Relaxed structures: MgTl2CdF6

Hydrostatic pressure was applied to MgTl2CdF6. The atoms and the lattice relaxed at each pressure.

MgTl2CdF6 (P4/mmm), unstable to distortion according to a learned potential, relaxed in PBEsol (GPAW):
{"group": "P4/mmm", "cell": {"a": 4.26, "c": 8.444}, "sites": [["Cd", "1d", 0.5, 0.5, 0.5], ["F", "2e", 0, 0.5, 0.5], ["F", "2f", 0, 0.5, 0], ["F", "2h", 0.5, 0.5, 0.2299], ["Mg", "1c", 0.5, 0.5, 0], ["Tl", "2g", 0, 0, 0.2395]]}

MgTl2CdF6 (P4/mmm), unstable to distortion according to a learned potential, relaxed in r2SCAN (VASP):
{"group": "P4/mmm", "cell": {"a": 4.278, "c": 8.447}, "sites": [["Cd", "1d", 0.5, 0.5, 0.5], ["F", "2e", 0, 0.5, 0.5], ["F", "2f", 0, 0.5, 0], ["F", "2h", 0.5, 0.5, 0.2279], ["Mg", "1c", 0.5, 0.5, 0], ["Tl", "2g", 0, 0, 0.2394]]}

MgTl2CdF6 (P4/mmm), unstable to distortion according to a learned potential, relaxed in GAM (VASP):
{"group": "P4/mmm", "cell": {"a": 4.381, "c": 8.633}, "sites": [["Cd", "1d", 0.5, 0.5, 0.5], ["F", "2e", 0, 0.5, 0.5], ["F", "2f", 0, 0.5, 0], ["F", "2h", 0.5, 0.5, 0.2264], ["Mg", "1c", 0.5, 0.5, 0], ["Tl", "2g", 0, 0, 0.2373]]}

MgTl2CdF6 (P4/mmm), at 3 GPa, relaxed in HSE06 (VASP):
{"group": "P4/mmm", "cell": {"a": 4.258, "c": 8.41}, "sites": [["Cd", "1d", 0.5, 0.5, 0.5], ["F", "2e", 0, 0.5, 0.5], ["F", "2f", 0, 0.5, 0], ["F", "2h", 0.5, 0.5, 0.2279], ["Mg", "1c", 0.5, 0.5, 0], ["Tl", "2g", 0, 0, 0.2391]]}

MgTl2CdF6 (P4/mmm), at 3 GPa, relaxed in PBEsol (GPAW):
{"group": "P4/mmm", "cell": {"a": 4.208, "c": 8.333}, "sites": [["Cd", "1d", 0.5, 0.5, 0.5], ["F", "2e", 0, 0.5, 0.5], ["F", "2f", 0, 0.5, 0], ["F", "2h", 0.5, 0.5, 0.2304], ["Mg", "1c", 0.5, 0.5, 0], ["Tl", "2g", 0, 0, 0.2407]]}

MgTl2CdF6 (P4/mmm), at 3 GPa, relaxed in r2SCAN (VASP):
{"group": "P4/mmm", "cell": {"a": 4.226, "c": 8.34}, "sites": [["Cd", "1d", 0.5, 0.5, 0.5], ["F", "2e", 0, 0.5, 0.5], ["F", "2f", 0, 0.5, 0], ["F", "2h", 0.5, 0.5, 0.2284], ["Mg", "1c", 0.5, 0.5, 0], ["Tl", "2g", 0, 0, 0.2405]]}

MgTl2CdF6 (P4/mmm), at 3 GPa, relaxed in GAM (VASP):
{"group": "P4/mmm", "cell": {"a": 4.318, "c": 8.499}, "sites": [["Cd", "1d", 0.5, 0.5, 0.5], ["F", "2e", 0, 0.5, 0.5], ["F", "2f", 0, 0.5, 0], ["F", "2h", 0.5, 0.5, 0.2273], ["Mg", "1c", 0.5, 0.5, 0], ["Tl", "2g", 0, 0, 0.2386]]}

MgTl2CdF6 (P4/mmm), at 6 GPa, relaxed in HSE06 (VASP):
{"group": "P4/mmm", "cell": {"a": 4.211, "c": 8.31}, "sites": [["Cd", "1d", 0.5, 0.5, 0.5], ["F", "2e", 0, 0.5, 0.5], ["F", "2f", 0, 0.5, 0], ["F", "2h", 0.5, 0.5, 0.2285], ["Mg", "1c", 0.5, 0.5, 0], ["Tl", "2g", 0, 0, 0.2402]]}

MgTl2CdF6 (P4/mmm), at 6 GPa, relaxed in PBEsol (GPAW):
{"group": "P4/mmm", "cell": {"a": 4.163, "c": 8.24}, "sites": [["Cd", "1d", 0.5, 0.5, 0.5], ["F", "2e", 0, 0.5, 0.5], ["F", "2f", 0, 0.5, 0], ["F", "2h", 0.5, 0.5, 0.2307], ["Mg", "1c", 0.5, 0.5, 0], ["Tl", "2g", 0, 0, 0.2415]]}

MgTl2CdF6 (P4/mmm), at 6 GPa, relaxed in r2SCAN (VASP):
{"group": "P4/mmm", "cell": {"a": 4.183, "c": 8.251}, "sites": [["Cd", "1d", 0.5, 0.5, 0.5], ["F", "2e", 0, 0.5, 0.5], ["F", "2f", 0, 0.5, 0], ["F", "2h", 0.5, 0.5, 0.2288], ["Mg", "1c", 0.5, 0.5, 0], ["Tl", "2g", 0, 0, 0.2413]]}

MgTl2CdF6 (P4/mmm), at 6 GPa, relaxed in GAM (VASP):
{"group": "P4/mmm", "cell": {"a": 4.265, "c": 8.393}, "sites": [["Cd", "1d", 0.5, 0.5, 0.5], ["F", "2e", 0, 0.5, 0.5], ["F", "2f", 0, 0.5, 0], ["F", "2h", 0.5, 0.5, 0.2279], ["Mg", "1c", 0.5, 0.5, 0], ["Tl", "2g", 0, 0, 0.2396]]}

MgTl2CdF6 (P4/mmm), at 12 GPa, relaxed in HSE06 (VASP):
{"group": "P4/mmm", "cell": {"a": 4.133, "c": 8.152}, "sites": [["Cd", "1d", 0.5, 0.5, 0.5], ["F", "2e", 0, 0.5, 0.5], ["F", "2f", 0, 0.5, 0], ["F", "2h", 0.5, 0.5, 0.2291], ["Mg", "1c", 0.5, 0.5, 0], ["Tl", "2g", 0, 0, 0.2415]]}

MgTl2CdF6 (P4/mmm), at 12 GPa, relaxed in PBEsol (GPAW):
{"group": "P4/mmm", "cell": {"a": 4.091, "c": 8.093}, "sites": [["Cd", "1d", 0.5, 0.5, 0.5], ["F", "2e", 0, 0.5, 0.5], ["F", "2f", 0, 0.5, 0], ["F", "2h", 0.5, 0.5, 0.2309], ["Mg", "1c", 0.5, 0.5, 0], ["Tl", "2g", 0, 0, 0.2426]]}

MgTl2CdF6 (P4/mmm), at 12 GPa, relaxed in r2SCAN (VASP):
{"group": "P4/mmm", "cell": {"a": 4.111, "c": 8.108}, "sites": [["Cd", "1d", 0.5, 0.5, 0.5], ["F", "2e", 0, 0.5, 0.5], ["F", "2f", 0, 0.5, 0], ["F", "2h", 0.5, 0.5, 0.2292], ["Mg", "1c", 0.5, 0.5, 0], ["Tl", "2g", 0, 0, 0.2424]]}

MgTl2CdF6 (P4/mmm), at 12 GPa, relaxed in GAM (VASP):
{"group": "P4/mmm", "cell": {"a": 4.181, "c": 8.226}, "sites": [["Cd", "1d", 0.5, 0.5, 0.5], ["F", "2e", 0, 0.5, 0.5], ["F", "2f", 0, 0.5, 0], ["F", "2h", 0.5, 0.5, 0.2285], ["Mg", "1c", 0.5, 0.5, 0], ["Tl", "2g", 0, 0, 0.2409]]}
